Relaxed structures: I41/amd MoB(001) on Pmmn CuTe(001)

5 cells of MoB(001) on 4 of CuTe(001), with [010] along [100]; the film is strained by +2.6% and +2.3% in the plane and −1.5% along its normal. The learned potential PET-MAD placed the film on the substrate, for up to three pairs of terminations. DFT then relaxed up to 6 Å on each side of the interface, with the rest of the substrate held and the rest of the film rigid, and the same atoms of each slab alone.

The interface (30 B, 16 Cu, 30 Mo and 16 Te atoms), relaxed in r2SCAN+rVV10:
92
Lattice="3.1949 0 0 0 15.9377 0 0 0 38.4" pbc="T T F"
Te 1.595 3.972 7.178
Te 1.595 7.956 7.178
Te 1.595 11.94 7.178
Te 1.595 15.925 7.178
Cu 1.599 1.978 8.841
Cu 1.599 5.963 8.841
Cu 1.599 9.947 8.841
Cu 1.599 13.932 8.841
Cu 0.006 3.976 9.359
Cu 0.006 7.96 9.359
Cu 0.006 11.945 9.359
Cu 0.006 15.929 9.359
Te 3.192 1.985 11.013
Te 3.192 5.969 11.013
Te 3.192 9.953 11.013
Te 3.192 13.938 11.013
Te 1.577 7.977 14.013
Te 1.577 11.956 14.011
Te 1.575 0.067 14.252
Te 1.576 3.931 14.256
Cu 1.575 9.968 15.607
Cu 1.575 6.035 15.694
Cu 1.575 13.901 15.689
Cu 1.574 1.998 15.991
Cu 3.173 8.016 16.162
Cu 3.172 11.922 16.16
Cu 3.172 4.028 16.384
Cu 3.172 15.909 16.379
Te 3.173 9.97 17.815
Te 3.172 6.144 17.889
Te 3.172 13.797 17.886
Te 3.172 1.997 18.18
B 1.576 8.356 20.396
B 1.576 11.596 20.396
B 1.576 14.807 20.449
B 1.576 5.145 20.451
B 1.576 2.008 20.573
Mo 3.174 9.976 20.647
Mo 3.173 6.736 20.687
Mo 3.173 13.216 20.685
Mo 3.174 0.457 20.762
Mo 3.173 3.558 20.762
Mo 1.576 5.198 22.648
Mo 1.576 8.385 22.604
Mo 1.576 11.568 22.604
Mo 1.576 14.755 22.647
Mo 1.576 2.007 22.717
B 3.174 9.976 23.24
B 3.174 0.406 23.289
B 3.174 3.608 23.289
B 3.174 6.797 23.254
B 3.174 13.155 23.253
B 3.174 5.202 24.324
B 3.174 8.386 24.298
B 3.174 11.567 24.297
B 3.174 14.75 24.324
B 3.174 2.008 24.368
Mo 1.576 0.397 25.042
Mo 1.576 3.618 25.043
Mo 1.576 6.795 25.018
Mo 1.576 9.976 25.009
Mo 1.576 13.158 25.018
Mo 3.174 2.008 26.776
Mo 3.174 5.195 26.776
Mo 3.174 8.383 26.776
Mo 3.174 11.57 26.776
Mo 3.174 14.758 26.776
B 1.576 0.412 27.453
B 1.576 3.6 27.453
B 1.576 6.787 27.453
B 1.576 9.975 27.453
B 1.576 13.162 27.453
B 3.175 0.411 28.54
B 3.175 3.599 28.54
B 3.175 6.786 28.54
B 3.175 9.974 28.54
B 3.175 13.161 28.54
Mo 1.578 2.006 29.137
Mo 1.578 5.193 29.137
Mo 1.578 8.381 29.137
Mo 1.578 11.568 29.137
Mo 1.578 14.756 29.137
Mo 3.175 0.412 31.016
Mo 3.175 3.6 31.016
Mo 3.175 6.788 31.016
Mo 3.175 9.975 31.016
Mo 3.175 13.163 31.016
B 1.58 2.01 31.34
B 1.58 5.197 31.34
B 1.58 8.385 31.34
B 1.58 11.572 31.34
B 1.58 14.76 31.34

The strained slab of I41/amd MoB(001) alone (30 B and 30 Mo atoms), relaxed in r2SCAN+rVV10:
60
Lattice="3.1949 0 0 0 15.9377 0 0 0 24" pbc="T T F"
B 1.576 2.011 6.512
B 1.576 5.199 6.512
B 1.576 8.386 6.512
B 1.576 11.574 6.512
B 1.576 14.761 6.512
Mo 3.174 0.418 6.903
Mo 3.174 3.605 6.903
Mo 3.174 6.793 6.903
Mo 3.174 9.98 6.903
Mo 3.174 13.168 6.903
Mo 1.576 2.011 8.742
Mo 1.576 5.199 8.742
Mo 1.576 8.386 8.742
Mo 1.576 11.574 8.742
Mo 1.576 14.761 8.742
B 3.174 0.417 9.385
B 3.174 3.605 9.385
B 3.174 6.793 9.385
B 3.174 9.98 9.385
B 3.174 13.168 9.385
B 3.174 2.011 10.433
B 3.174 5.199 10.433
B 3.174 8.386 10.433
B 3.174 11.574 10.433
B 3.174 14.761 10.433
Mo 1.576 0.417 11.115
Mo 1.576 3.605 11.115
Mo 1.576 6.792 11.115
Mo 1.576 9.98 11.115
Mo 1.576 13.168 11.115
Mo 3.174 2.011 12.877
Mo 3.174 5.199 12.877
Mo 3.174 8.386 12.877
Mo 3.174 11.574 12.877
Mo 3.174 14.762 12.877
B 1.576 0.416 13.553
B 1.576 3.603 13.553
B 1.576 6.791 13.553
B 1.576 9.978 13.553
B 1.576 13.166 13.553
B 3.175 0.415 14.64
B 3.175 3.602 14.64
B 3.175 6.79 14.64
B 3.175 9.977 14.64
B 3.175 13.165 14.64
Mo 1.579 2.009 15.237
Mo 1.579 5.197 15.237
Mo 1.579 8.384 15.237
Mo 1.579 11.572 15.237
Mo 1.579 14.759 15.237
Mo 3.175 0.416 17.116
Mo 3.175 3.604 17.116
Mo 3.175 6.791 17.116
Mo 3.175 9.979 17.116
Mo 3.175 13.166 17.116
B 1.58 2.014 17.44
B 1.58 5.201 17.44
B 1.58 8.389 17.44
B 1.58 11.576 17.44
B 1.58 14.764 17.44
